Relaxed surfaces of CuGaO2 (R-3m)

Miller indices refer to the conventional cell with roughly a = 3.0 Å, c = 17.2 Å. A slab's termination, or an adsorbate's site, needn't be the most stable one. Unless it was free, the lattice is the bulk crystal's, which may come from another functional.

A (11-20) slab with H2O added as an adsorbate (Cu10Ga10H2O21), relaxed in r2SCAN with the first 16 atoms held:
43
Lattice="-3.4247 5.7164 0 -6.8494 -5.7164 0 0 0 20.0717" pbc="T T F"
O -7.038 -3.855 5.795
O -4.958 -1.86 5.795
O -5.326 1.861 5.795
O -3.245 3.857 5.795
Cu -5.142 0.001 5.908
Cu -0.005 0.001 5.908
Ga -3.43 -2.857 5.99
Ga -1.717 2.859 5.99
Ga -5.998 -2.857 7.208
Ga -4.286 2.859 7.207
O -7.655 -1.824 7.324
O -2.518 -1.824 7.323
O -7.766 1.826 7.324
O -2.629 1.826 7.324
Cu -7.711 0.001 7.375
Cu -2.573 0.001 7.374
Cu -5.159 -0.04 8.721
O -5.188 1.817 8.677
O -6.873 -3.846 8.826
Ga -3.465 -2.863 8.829
Ga -8.526 -2.828 8.815
O -5.143 -1.886 8.763
Cu -0.015 0.001 8.843
O -3.396 3.836 8.83
O -2.466 -1.802 10.174
Cu -2.521 0.031 10.18
Ga -4.361 2.684 10.154
O -7.677 -1.807 10.321
Cu -7.672 0.043 10.305
O -7.674 1.875 10.342
O -2.605 1.883 10.323
Ga -5.915 -2.834 10.412
Ga -8.456 -2.919 11.642
Cu -5.083 0.072 11.567
O -4.976 -1.759 11.675
O -5.158 1.912 11.654
O -6.93 -3.87 11.818
Ga -3.257 -2.575 11.783
Cu -10.092 0.02 11.886
O -2.893 3.916 12.381
H -3.66 3.53 12.839
O -2.494 -1.769 13.24
H -3.105 -1.179 13.687
